Relaxed point defects in Sm2As4O9 (P-1)

Each is one defect in a periodic cell, named by the atoms that it adds and removes. Nearby atoms may have rearranged, and its site needn't be the most stable one. Unless it was free, the lattice is the bulk crystal's, which may come from another functional.

Sn in place of one As atom (As23O54Sm12Sn, charge -1), relaxed in HSE06:
90
Lattice="-2.5962 -5.6946 -9.23 -8.7206 7.3448 0.0192 0.4407 9.0043 -9.2181" pbc="T T T"
As -8.396 8.618 -17.672
O -1.702 4.732 -16.135
O -8.684 9.043 -16.028
As -5.608 7.091 -15.793
As -5.224 3.906 -15.73
O -2.357 0.745 -15.399
O -4.663 5.611 -15.188
O -3.967 2.977 -14.995
Sm -9.191 6.788 -14.924
Sm -10.37 10.216 -14.675
O -6.715 7.165 -14.41
O -6.31 3.787 -14.318
O -8.208 11.157 -14.309
O -9.035 8.496 -13.357
O -8.654 5.102 -13.298
O -1.809 5.058 -13.268
Sm -4.982 2.076 -12.995
Sm -6.83 9.478 -12.973
Sm -6.092 5.514 -12.758
O -2.662 1.954 -12.711
O -4.623 9.502 -12.695
Sm -8.098 12.869 -12.724
O -3.884 6.563 -12.562
O -10.703 6.668 -12.505
O -4.276 4.125 -12.254
O -6.23 11.627 -12.273
As -10.124 8.377 -11.957
As -9.737 5.2 -11.9
As -2.948 5.177 -11.891
O -6.693 3.244 -11.65
Sn -3.281 8.478 -11.635
O -8.593 10.598 -11.62
O -4.929 0.237 -11.518
O -6.769 7.566 -11.528
O -4.461 -1.917 -10.309
O -6.361 5.387 -10.337
O -8.311 12.753 -10.308
As -6.965 3.678 -10.006
As -8.88 11.035 -9.981
As -6.976 7.063 -9.882
As -0.124 7.113 -9.864
As -5.034 -0.228 -9.848
O -3.445 0.344 -9.264
O -7.24 15.01 -9.256
O -3.65 -4.342 -9.161
O -5.535 2.954 -9.187
O -7.426 10.339 -9.178
O -5.46 7.647 -9.132
As -3.956 3.541 -8.556
As -5.83 10.9 -8.589
As -10.782 3.601 -8.538
As -2.02 -0.393 -8.433
As -3.959 6.925 -8.435
O -2.65 -2.079 -8.059
O -4.562 5.222 -8.096
O -6.378 12.596 -8.116
O -4.061 3.074 -6.896
O -5.93 10.42 -6.927
O -2.28 0.092 -6.812
O -4.177 7.364 -6.78
As -7.942 5.433 -6.55
As -1.107 5.44 -6.56
As -7.568 2.267 -6.505
As -0.746 2.277 -6.505
O -4.715 -0.919 -6.14
O -6.6 6.429 -6.135
O -6.971 3.969 -5.957
O -0.126 3.981 -5.974
O -6.324 1.317 -5.796
O -8.211 8.672 -5.77
Sm -4.727 5.116 -5.683
Sm -2.847 -2.175 -5.584
Sm -5.888 8.551 -5.468
Sm -3.996 1.184 -5.38
O -9.032 5.519 -5.158
O -2.198 5.524 -5.161
O -1.815 2.194 -5.085
O -2.598 -0.445 -4.182
O -4.555 6.851 -4.131
O -4.176 3.487 -4.026
Sm -0.515 0.443 -3.797
Sm -1.655 3.875 -3.496
O -6.894 7.688 -3.468
O -6.23 5.048 -3.276
O -8.5 9.911 -3.054
As -5.292 3.572 -2.651
As -5.652 6.747 -2.728
O -2.182 1.667 -2.408
O -9.153 5.928 -2.288
As -2.477 2.074 -0.749

Ge in place of one As atom (As23GeO54Sm12, charge +1), loosely relaxed in r2SCAN:
90
Lattice="-2.5962 -5.6946 -9.23 -8.7206 7.3448 0.0192 0.4407 9.0043 -9.2181" pbc="T T T"
As -8.418 8.63 -17.651
O -1.646 4.685 -16.181
O -8.65 9.043 -15.984
As -5.6 7.071 -15.715
As -5.191 3.957 -15.613
O -2.351 0.762 -15.385
O -4.59 5.664 -15.016
O -3.95 2.996 -14.887
Sm -9.191 6.779 -14.895
Sm -10.356 10.211 -14.632
O -6.69 7.219 -14.313
O -8.206 11.164 -14.303
O -6.291 3.846 -14.212
O -9.055 8.505 -13.315
O -8.676 5.074 -13.223
O -1.824 5.286 -13.246
Sm -6.872 9.479 -12.978
Sm -4.971 2.163 -12.888
Sm -8.006 12.908 -12.763
O -4.538 9.516 -12.667
O -2.67 1.975 -12.593
Sm -6.165 5.565 -12.612
O -10.722 6.656 -12.478
O -6.155 11.605 -12.297
O -4.204 4.401 -12.216
Ge -3.202 8.566 -12.121
As -9.815 5.138 -11.851
As -10.115 8.367 -11.884
O -3.689 6.889 -11.758
As -2.763 5.225 -11.734
O -5.076 0.058 -11.57
O -8.577 10.626 -11.628
O -6.612 3.336 -11.54
O -6.802 7.647 -11.467
O -4.661 -2.344 -10.586
O -8.201 12.766 -10.31
O -6.465 5.482 -10.204
As -5.108 -0.574 -9.955
As -8.873 11.076 -9.981
As -7.049 3.752 -9.911
As -0.109 7.101 -9.892
As -7.024 7.21 -9.792
O -3.483 0.036 -9.515
O -7.298 15.072 -9.164
O -5.485 7.803 -9.079
O -7.466 10.329 -9.119
O -3.765 -4.468 -9.023
O -5.665 3.087 -8.975
As -2.004 -0.47 -8.622
As -10.799 3.415 -8.638
As -3.989 3.657 -8.638
As -5.856 10.932 -8.592
As -3.949 7.081 -8.454
O -2.57 -2.19 -8.249
O -4.491 5.349 -8.112
O -6.44 12.62 -8.098
O -2.33 0.036 -7
O -3.936 3.164 -6.966
O -5.902 10.465 -6.912
O -4.122 7.48 -6.779
As -7.878 5.457 -6.616
As -1.11 5.498 -6.611
As -7.584 2.286 -6.524
As -0.745 2.267 -6.53
O -6.559 6.466 -6.159
O -4.696 -0.908 -6.147
O -6.965 3.985 -5.936
O -0.212 3.993 -5.909
Sm -2.741 -2.223 -5.845
O -6.314 1.34 -5.825
O -8.179 8.686 -5.819
Sm -4.679 5.179 -5.681
Sm -4.004 1.245 -5.597
Sm -5.844 8.599 -5.473
O -9.011 5.584 -5.24
O -2.229 5.638 -5.225
O -1.819 2.08 -5.083
O -2.584 -0.514 -4.308
O -4.105 3.434 -4.078
O -4.511 6.922 -4.107
Sm -9.141 7.712 -3.84
Sm -1.628 3.953 -3.7
O -6.864 7.704 -3.448
O -6.151 5.054 -3.335
O -8.597 9.859 -3.062
As -5.218 3.558 -2.681
As -5.615 6.752 -2.711
O -9.067 5.918 -2.322
O -2.493 0.667 -1.965
As -2.656 1.791 -0.567

Ge in place of one As atom (As23GeO54Sm12, atomic moments summing to 0.7 μB), relaxed in r2SCAN:
90
Lattice="-2.5962 -5.6946 -9.23 -8.7206 7.3448 0.0192 0.4407 9.0043 -9.2181" pbc="T T T"
As -8.394 8.627 -17.659
O -1.646 4.718 -16.095
O -8.656 9.037 -15.996
As -5.622 7.094 -15.788
As -5.226 3.915 -15.723
O -2.368 0.754 -15.392
O -4.629 5.625 -15.185
O -3.968 2.982 -14.984
Sm -9.203 6.78 -14.908
Sm -10.367 10.21 -14.637
O -6.704 7.19 -14.372
O -6.308 3.811 -14.302
O -8.196 11.138 -14.271
O -1.828 5.108 -13.26
O -9.049 8.5 -13.32
O -8.648 5.097 -13.247
Sm -4.988 2.09 -12.969
Sm -6.882 9.441 -12.955
Sm -6.161 5.526 -12.703
O -4.57 9.318 -12.665
Sm -8.043 12.881 -12.711
O -2.676 1.966 -12.645
O -10.716 6.672 -12.482
O -3.905 6.675 -12.493
O -4.27 4.208 -12.236
O -6.152 11.562 -12.235
As -9.767 5.189 -11.86
As -2.921 5.219 -11.857
As -10.134 8.376 -11.901
As -3.312 8.383 -11.936
O -6.693 3.265 -11.614
O -8.584 10.628 -11.606
O -4.978 0.21 -11.504
O -6.864 7.575 -11.477
O -4.416 -1.968 -10.333
O -6.423 5.401 -10.274
O -8.255 12.769 -10.276
As -7.039 3.689 -9.971
As -8.881 11.061 -9.956
As -5.03 -0.29 -9.837
As -6.954 7.114 -9.801
As -0.122 7.125 -9.831
O -3.517 -4.48 -9.427
O -3.435 0.347 -9.299
O -5.325 7.681 -9.28
O -7.251 15.064 -9.205
O -5.641 2.984 -9.081
O -7.447 10.327 -9.133
Ge -10.793 3.542 -8.56
As -3.988 3.544 -8.615
As -5.833 10.918 -8.595
As -1.987 -0.358 -8.473
As -3.891 6.964 -8.451
O -2.572 -2.068 -8.168
O -4.509 5.253 -8.132
O -6.41 12.608 -8.111
O -4.03 3.078 -6.94
O -5.909 10.433 -6.924
O -2.288 0.059 -6.818
O -4.189 7.39 -6.799
As -7.954 5.434 -6.558
As -1.12 5.456 -6.576
As -7.569 2.262 -6.484
As -0.738 2.273 -6.526
O -4.709 -0.912 -6.186
O -6.609 6.441 -6.168
O -6.99 3.972 -5.906
O -0.163 3.983 -5.933
O -6.305 1.324 -5.765
O -8.202 8.675 -5.779
Sm -2.812 -2.228 -5.727
Sm -4.721 5.131 -5.701
Sm -3.989 1.209 -5.462
Sm -5.884 8.564 -5.454
O -9.052 5.556 -5.158
O -2.229 5.565 -5.18
O -1.824 2.147 -5.112
O -2.67 -0.514 -4.138
O -4.162 3.453 -4.058
O -4.562 6.859 -4.12
Sm -0.506 0.432 -3.778
Sm -1.672 3.878 -3.542
O -6.904 7.675 -3.435
O -6.221 5.025 -3.273
O -8.513 9.897 -3.068
As -5.648 6.736 -2.703
As -5.24 3.561 -2.641
O -2.26 1.631 -2.484
O -9.161 5.928 -2.268
As -2.42 2.007 -0.806

Ge in place of one As atom (As23GeO54Sm12, charge -1), loosely relaxed in r2SCAN:
90
Lattice="-2.5962 -5.6946 -9.23 -8.7206 7.3448 0.0192 0.4407 9.0043 -9.2181" pbc="T T T"
As -8.416 8.624 -17.675
O -1.691 4.716 -16.176
O -8.671 9.045 -16.017
As -5.617 7.102 -15.801
As -5.237 3.908 -15.736
O -2.369 0.759 -15.372
O -4.657 5.622 -15.176
O -3.977 2.976 -15.006
Sm -9.199 6.787 -14.911
Sm -10.373 10.249 -14.629
O -6.712 7.212 -14.399
O -6.319 3.804 -14.316
O -8.178 11.132 -14.322
O -8.656 5.091 -13.286
O -1.747 5.073 -13.324
O -9.042 8.507 -13.331
Sm -6.87 9.443 -12.988
Sm -4.981 2.133 -12.943
Sm -6.068 5.53 -12.728
O -4.572 9.35 -12.675
Sm -8.112 12.863 -12.735
O -2.667 1.966 -12.649
O -3.901 6.709 -12.571
O -10.705 6.672 -12.483
O -4.31 4.185 -12.254
O -6.178 11.57 -12.276
As -3.35 8.338 -11.953
As -9.726 5.198 -11.871
As -10.124 8.38 -11.91
Ge -2.857 5.165 -11.793
O -6.758 3.256 -11.614
O -8.585 10.603 -11.622
O -4.957 0.234 -11.491
O -6.828 7.588 -11.498
O -4.478 -1.937 -10.291
O -6.369 5.411 -10.296
O -8.225 12.75 -10.286
As -6.99 3.704 -9.963
As -8.891 11.053 -9.979
As -5.054 -0.243 -9.82
As -6.944 7.105 -9.831
As -0.141 7.083 -9.846
O -3.451 0.343 -9.251
O -3.662 -4.383 -9.177
O -5.533 2.967 -9.181
O -5.346 7.695 -9.244
O -7.277 15.048 -9.219
O -7.457 10.312 -9.145
As -10.779 3.569 -8.595
As -3.926 3.553 -8.608
As -5.851 10.906 -8.603
As -3.893 6.965 -8.453
As -2.013 -0.404 -8.439
O -2.648 -2.101 -8.097
O -4.499 5.251 -8.132
O -6.418 12.601 -8.11
O -4.027 3.085 -6.93
O -5.924 10.423 -6.932
O -2.274 0.064 -6.8
O -4.179 7.381 -6.793
As -7.958 5.446 -6.569
As -1.116 5.456 -6.56
As -7.549 2.261 -6.525
As -0.737 2.279 -6.51
O -4.707 -0.91 -6.182
O -6.606 6.446 -6.175
O -6.98 3.976 -5.956
O -0.145 3.982 -5.934
O -6.287 1.329 -5.799
O -8.204 8.679 -5.762
Sm -4.717 5.131 -5.697
Sm -2.843 -2.273 -5.624
Sm -3.977 1.208 -5.455
Sm -5.883 8.565 -5.446
O -2.226 5.541 -5.168
O -9.044 5.558 -5.162
O -1.816 2.163 -5.087
O -2.663 -0.481 -4.131
O -4.558 6.865 -4.118
O -4.156 3.454 -4.041
Sm -0.508 0.437 -3.763
Sm -1.657 3.883 -3.5
O -6.907 7.674 -3.435
O -6.229 5.03 -3.302
O -8.492 9.902 -3.018
As -5.274 3.567 -2.653
As -5.65 6.733 -2.707
O -2.187 1.645 -2.419
O -9.173 5.924 -2.269
As -2.501 2.037 -0.766

Ge in place of one As atom (As23GeO54Sm12, charge +1), relaxed in HSE06:
90
Lattice="-2.5962 -5.6946 -9.23 -8.7206 7.3448 0.0192 0.4407 9.0043 -9.2181" pbc="T T T"
As -8.431 8.632 -17.64
O -1.682 4.68 -16.151
O -8.666 9.05 -15.983
As -5.584 7.069 -15.695
As -5.184 3.962 -15.603
O -2.346 0.747 -15.36
O -4.586 5.66 -15.018
O -3.953 2.998 -14.871
Sm -9.188 6.787 -14.886
Sm -10.356 10.189 -14.64
O -6.682 7.203 -14.31
O -8.206 11.16 -14.294
O -6.29 3.847 -14.214
O -9.054 8.503 -13.317
O -8.699 5.088 -13.227
O -1.816 5.309 -13.236
Sm -6.852 9.485 -12.964
Sm -4.968 2.178 -12.892
Sm -8.007 12.904 -12.766
O -4.513 9.529 -12.674
O -2.672 1.98 -12.613
Sm -6.179 5.557 -12.62
O -10.736 6.654 -12.477
O -6.157 11.62 -12.326
O -4.213 4.434 -12.236
Ge -3.179 8.581 -12.138
As -9.838 5.139 -11.867
As -10.129 8.362 -11.905
O -3.655 6.914 -11.761
As -2.772 5.251 -11.747
O -5.062 0.053 -11.585
O -8.552 10.615 -11.632
O -6.587 3.327 -11.548
O -6.777 7.64 -11.488
O -4.692 -2.346 -10.6
O -8.215 12.767 -10.334
O -6.479 5.479 -10.233
As -5.114 -0.577 -9.977
As -8.865 11.077 -10
As -7.038 3.751 -9.932
As -0.103 7.098 -9.916
As -7.015 7.204 -9.822
O -3.494 0.005 -9.513
O -7.309 15.048 -9.158
O -5.491 7.771 -9.079
O -7.464 10.361 -9.12
O -3.783 -4.448 -9.027
O -5.664 3.104 -8.985
As -2.025 -0.482 -8.608
As -10.82 3.415 -8.6
As -3.998 3.655 -8.61
As -5.862 10.938 -8.565
As -3.962 7.077 -8.439
O -2.565 -2.197 -8.209
O -4.474 5.346 -8.089
O -6.423 12.622 -8.073
O -2.354 0.042 -7.003
O -3.961 3.153 -6.948
O -5.923 10.467 -6.892
O -4.144 7.487 -6.774
As -7.867 5.452 -6.601
As -1.098 5.486 -6.602
As -7.575 2.281 -6.503
As -0.738 2.265 -6.511
O -4.684 -0.92 -6.107
O -6.547 6.454 -6.134
O -6.964 3.98 -5.94
O -0.214 3.986 -5.909
Sm -2.736 -2.211 -5.82
O -6.312 1.33 -5.808
O -8.18 8.678 -5.802
Sm -4.672 5.186 -5.679
Sm -4.007 1.237 -5.601
Sm -5.847 8.595 -5.477
O -9 5.57 -5.235
O -2.226 5.61 -5.235
O -1.823 2.082 -5.083
O -2.563 -0.496 -4.32
O -4.105 3.458 -4.093
O -4.501 6.924 -4.114
Sm -9.122 7.711 -3.851
Sm -1.637 3.949 -3.705
O -6.856 7.704 -3.473
O -6.143 5.058 -3.335
O -8.617 9.859 -3.075
As -5.217 3.564 -2.706
As -5.612 6.754 -2.734
O -9.043 5.921 -2.337
O -2.497 0.668 -1.971
As -2.667 1.798 -0.576

Ge in place of one As atom (As23GeO54Sm12, atomic moments summing to 0.7 μB), relaxed in HSE06:
90
Lattice="-2.5962 -5.6946 -9.23 -8.7206 7.3448 0.0192 0.4407 9.0043 -9.2181" pbc="T T T"
As -8.464 8.629 -17.661
O -1.677 4.713 -16.138
O -8.655 9.055 -16.002
As -5.198 3.93 -15.667
As -5.59 7.073 -15.745
O -2.335 0.744 -15.355
O -4.618 5.633 -15.085
O -3.951 2.982 -14.938
Sm -9.174 6.787 -14.888
Sm -10.352 10.211 -14.65
O -6.686 7.192 -14.355
O -6.29 3.818 -14.26
O -8.185 11.151 -14.286
O -8.679 5.086 -13.259
O -1.799 5.144 -13.265
O -9.025 8.504 -13.328
Sm -6.828 9.473 -12.96
Sm -4.961 2.128 -12.939
O -2.65 1.968 -12.657
Sm -6.086 5.547 -12.693
O -4.532 9.473 -12.684
Sm -8.03 12.88 -12.732
O -10.706 6.666 -12.486
O -3.834 6.709 -12.36
O -6.158 11.613 -12.28
O -4.225 4.243 -12.237
Ge -3.225 8.505 -12.012
As -9.784 5.168 -11.876
As -10.113 8.371 -11.924
As -2.868 5.242 -11.842
O -4.977 0.163 -11.556
O -6.622 3.28 -11.595
O -8.533 10.6 -11.611
O -6.77 7.603 -11.509
O -4.547 -2.102 -10.468
O -6.409 5.434 -10.285
O -8.278 12.755 -10.303
As -7.017 3.721 -9.977
As -8.9 11.049 -9.989
As -5.059 -0.394 -9.917
As -7.027 7.12 -9.862
As -0.17 7.089 -9.888
O -3.461 0.19 -9.379
O -5.54 7.712 -9.063
O -7.52 10.359 -9.066
O -7.379 15.03 -9.118
O -3.755 -4.38 -9.039
O -5.644 3.046 -9.037
As -10.82 3.5 -8.573
As -3.996 3.596 -8.586
As -5.888 10.917 -8.573
As -2.013 -0.434 -8.51
As -3.993 7.022 -8.454
O -2.6 -2.132 -8.129
O -4.5 5.294 -8.087
O -6.42 12.609 -8.075
O -2.307 0.068 -6.893
O -4.001 3.116 -6.92
O -5.916 10.446 -6.902
O -4.149 7.442 -6.79
As -7.896 5.442 -6.553
As -1.085 5.467 -6.572
As -7.553 2.274 -6.49
As -0.732 2.27 -6.495
O -4.689 -0.922 -6.146
O -6.564 6.441 -6.111
O -6.955 3.975 -5.925
O -0.175 3.985 -5.907
O -6.296 1.326 -5.783
O -8.19 8.678 -5.764
Sm -2.79 -2.217 -5.711
Sm -4.687 5.157 -5.679
Sm -3.984 1.203 -5.501
Sm -5.865 8.579 -5.461
O -9.012 5.537 -5.178
O -2.208 5.58 -5.197
O -1.818 2.132 -5.078
O -2.586 -0.491 -4.24
O -4.527 6.89 -4.12
O -4.117 3.483 -4.046
Sm -9.189 7.755 -3.774
Sm -1.64 3.924 -3.619
O -6.873 7.702 -3.45
O -6.179 5.051 -3.284
O -8.569 9.895 -3.049
As -5.23 3.575 -2.662
As -5.624 6.757 -2.722
O -2.285 1.211 -2.274
O -9.104 5.911 -2.303
As -2.566 1.939 -0.717

Ge in place of one As atom (As23GeO54Sm12, charge -1), relaxed in HSE06:
90
Lattice="-2.5962 -5.6946 -9.23 -8.7206 7.3448 0.0192 0.4407 9.0043 -9.2181" pbc="T T T"
As -8.49 8.641 -17.679
O -1.716 4.719 -16.134
O -8.653 9.052 -16.013
As -5.588 7.083 -15.789
As -5.201 3.902 -15.713
O -2.335 0.743 -15.344
O -4.645 5.61 -15.165
O -3.948 2.975 -14.967
Sm -9.164 6.793 -14.908
Sm -10.349 10.218 -14.66
O -6.69 7.178 -14.401
O -6.29 3.788 -14.303
O -8.181 11.155 -14.293
O -8.625 5.115 -13.287
O -1.781 5.079 -13.251
O -9.008 8.502 -13.337
Sm -4.956 2.093 -12.965
Sm -6.796 9.462 -12.963
Sm -6.074 5.527 -12.753
O -2.636 1.968 -12.679
O -4.566 9.402 -12.702
Sm -8.042 12.87 -12.718
O -3.864 6.617 -12.587
O -10.68 6.674 -12.477
O -6.164 11.608 -12.254
O -4.246 4.172 -12.235
As -9.708 5.201 -11.888
As -2.924 5.238 -11.883
As -10.097 8.381 -11.937
Ge -3.29 8.425 -11.85
O -6.655 3.243 -11.634
O -8.522 10.594 -11.604
O -4.922 0.226 -11.517
O -6.758 7.567 -11.522
O -4.511 -1.941 -10.304
O -6.377 5.394 -10.323
O -8.33 12.762 -10.302
As -6.991 3.687 -10.005
As -8.922 11.045 -9.993
As -5.092 -0.258 -9.856
As -7.039 7.057 -9.89
As -0.214 7.112 -9.896
O -3.536 0.324 -9.196
O -3.715 -4.36 -9.133
O -5.598 2.983 -9.116
O -7.432 15.023 -9.076
O -5.592 7.654 -9.027
O -7.548 10.374 -9.046
As -2.107 -3.779 -8.568
As -3.98 3.55 -8.567
As -5.897 10.909 -8.591
As -4.019 6.967 -8.465
As -2.066 -0.408 -8.448
O -2.663 -2.102 -8.064
O -4.539 5.24 -8.094
O -6.405 12.608 -8.092
O -4.033 3.084 -6.902
O -5.897 10.434 -6.924
O -2.264 0.069 -6.812
O -4.154 7.384 -6.794
As -7.54 2.266 -6.49
As -0.723 2.28 -6.506
As -7.912 5.433 -6.539
As -1.08 5.445 -6.544
O -4.693 -0.923 -6.16
O -6.569 6.424 -6.11
O -6.95 3.968 -5.933
O -0.114 3.98 -5.95
O -6.291 1.322 -5.776
O -8.19 8.671 -5.773
Sm -4.685 5.124 -5.684
Sm -2.828 -2.192 -5.603
Sm -5.869 8.554 -5.479
Sm -3.967 1.176 -5.395
O -9.014 5.517 -5.155
O -2.188 5.525 -5.16
O -1.796 2.178 -5.088
O -2.608 -0.464 -4.167
O -4.528 6.859 -4.127
O -4.14 3.481 -4.028
Sm -0.504 0.441 -3.79
Sm -1.631 3.866 -3.494
O -6.873 7.694 -3.477
O -6.201 5.044 -3.273
O -8.466 9.913 -3.051
As -5.635 6.754 -2.734
As -5.242 3.581 -2.645
O -2.125 1.668 -2.443
O -9.078 5.936 -2.295
As -2.514 2.021 -0.804

F in place of one O atom (As24FO53Sm12, charge +1), loosely relaxed in r2SCAN:
90
Lattice="-2.5962 -5.6946 -9.23 -8.7206 7.3448 0.0192 0.4407 9.0043 -9.2181" pbc="T T T"
As -8.398 8.628 -17.679
O -1.708 4.733 -16.16
O -8.67 9.041 -16.017
As -5.589 7.151 -15.789
As -5.234 3.929 -15.734
O -2.379 0.752 -15.399
O -4.643 5.653 -15.177
O -3.973 2.999 -15
Sm -9.195 6.795 -14.933
Sm -10.377 10.2 -14.656
O -6.68 7.239 -14.382
O -6.312 3.821 -14.313
O -8.219 11.148 -14.289
O -8.648 5.124 -13.253
O -1.823 5.077 -13.254
O -9.054 8.504 -13.332
Sm -4.999 2.104 -12.985
Sm -6.894 9.441 -12.934
O -2.683 1.985 -12.66
Sm -6.164 5.54 -12.725
Sm -8.043 12.88 -12.718
O -4.565 9.324 -12.62
O -10.735 6.682 -12.48
O -3.855 6.676 -12.539
O -4.279 4.218 -12.256
O -6.158 11.566 -12.238
As -9.756 5.221 -11.863
As -10.144 8.391 -11.922
As -3.283 8.379 -11.942
As -2.924 5.196 -11.847
O -6.705 3.271 -11.636
O -8.598 10.62 -11.614
O -4.966 0.219 -11.499
O -6.854 7.57 -11.482
O -4.483 -1.951 -10.304
O -6.351 5.4 -10.294
O -8.25 12.761 -10.289
As -6.965 3.685 -9.974
As -8.875 11.053 -9.96
As -5.07 -0.271 -9.848
As -6.943 7.086 -9.811
As -0.129 7.102 -9.835
O -3.392 0.291 -9.298
O -3.623 -4.383 -9.198
O -5.507 2.943 -9.2
O -5.348 7.692 -9.243
O -7.432 10.316 -9.159
O -7.258 15.062 -9.23
As -1.976 -0.493 -8.668
As -10.738 3.494 -8.596
As -3.927 3.555 -8.59
As -5.826 10.908 -8.602
As -3.903 6.955 -8.449
O -2.573 -2.083 -8.149
O -4.525 5.242 -8.12
O -6.406 12.607 -8.129
F -2.25 0.045 -6.903
O -4.051 3.065 -6.921
O -5.925 10.439 -6.926
O -4.179 7.383 -6.793
As -7.959 5.432 -6.568
As -1.136 5.459 -6.567
As -7.575 2.255 -6.486
As -0.706 2.306 -6.513
O -4.645 -0.877 -6.179
O -6.622 6.439 -6.153
O -7.002 3.971 -5.911
O -0.159 3.98 -5.916
O -8.197 8.678 -5.766
O -6.322 1.318 -5.744
Sm -4.734 5.131 -5.693
Sm -2.858 -2.302 -5.642
Sm -5.88 8.565 -5.457
Sm -4.049 1.272 -5.37
O -9.091 5.551 -5.187
O -2.228 5.553 -5.162
O -1.83 2.123 -5.127
O -2.67 -0.475 -4.179
O -4.559 6.858 -4.119
O -4.161 3.442 -4.03
Sm -9.203 7.784 -3.735
Sm -1.665 3.866 -3.528
O -6.898 7.684 -3.428
O -6.222 5.031 -3.272
O -8.502 9.905 -3.029
As -5.641 6.747 -2.698
As -5.261 3.573 -2.621
O -2.207 1.613 -2.426
O -9.195 5.922 -2.272
As -2.491 2.016 -0.767

F in place of one O atom (As24FO53Sm12, charge -1), loosely relaxed in r2SCAN:
90
Lattice="-2.5962 -5.6946 -9.23 -8.7206 7.3448 0.0192 0.4407 9.0043 -9.2181" pbc="T T T"
As -8.548 8.648 -17.633
O -1.71 4.71 -16.157
O -8.644 9.142 -15.957
As -5.22 3.902 -15.754
As -5.637 7.097 -15.752
O -2.364 0.761 -15.271
O -4.655 5.615 -15.176
O -3.959 2.971 -15.008
Sm -9.177 6.801 -14.897
Sm -10.357 10.227 -14.625
O -6.309 3.764 -14.34
O -6.685 7.206 -14.308
O -8.193 11.138 -14.234
O -1.811 5.076 -13.271
O -8.623 5.129 -13.225
O -9.002 8.489 -13.243
Sm -4.978 2.073 -13.009
Sm -6.828 9.414 -12.83
Sm -6.169 5.494 -12.681
O -4.506 9.336 -12.657
Sm -8.005 12.879 -12.702
O -2.654 1.983 -12.621
O -3.849 6.663 -12.533
O -10.72 6.674 -12.449
O -4.269 4.201 -12.262
O -6.109 11.567 -12.218
As -9.754 5.184 -11.85
As -2.909 5.195 -11.87
As -10.131 8.376 -11.864
As -3.258 8.373 -11.946
O -6.69 3.183 -11.686
O -8.539 10.644 -11.564
O -4.961 0.203 -11.541
O -6.544 7.55 -11.335
O -4.444 -1.97 -10.357
O -6.512 5.257 -10.299
O -8.264 12.827 -10.283
As -7.019 3.529 -10.012
As -5.065 -0.295 -9.873
As -0.211 7.157 -9.871
As -8.85 11.103 -9.918
As -6.723 7.011 -9.652
O -3.483 0.309 -9.264
O -3.634 -4.415 -9.226
O -5.552 2.828 -9.229
O -7.44 10.406 -9.082
F -5.225 9.077 -9.045
O -7.463 15.151 -9.045
As -3.938 3.444 -8.671
As -4.308 6.956 -8.735
As -10.759 3.505 -8.596
As -5.778 10.958 -8.613
As -2.017 -0.428 -8.49
O -2.629 -2.14 -8.156
O -4.461 5.119 -8.21
O -6.578 12.718 -8.016
O -4.048 2.987 -6.986
O -4.343 7.354 -7.016
O -5.837 10.55 -6.905
O -2.274 0.005 -6.835
As -0.736 2.299 -6.561
As -7.969 5.341 -6.587
As -1.084 5.488 -6.59
As -7.57 2.181 -6.449
O -6.647 6.397 -6.253
O -4.701 -0.927 -6.177
O -6.967 3.93 -5.907
O -0.162 3.987 -5.937
O -8.188 8.694 -5.85
Sm -4.707 5.111 -5.835
Sm -2.827 -2.253 -5.716
O -6.317 1.256 -5.697
Sm -5.87 8.547 -5.615
Sm -3.985 1.189 -5.477
O -9.057 5.506 -5.18
O -2.24 5.553 -5.232
O -1.809 2.134 -5.136
O -2.634 -0.514 -4.163
O -4.544 6.83 -4.236
O -4.141 3.455 -4.115
Sm -9.191 7.775 -3.819
Sm -1.655 3.87 -3.567
O -6.874 7.679 -3.554
O -6.213 5.023 -3.32
O -8.491 9.891 -3.096
As -5.621 6.747 -2.81
As -5.197 3.589 -2.681
O -2.186 1.594 -2.46
O -9.119 5.973 -2.294
As -2.475 2.016 -0.804
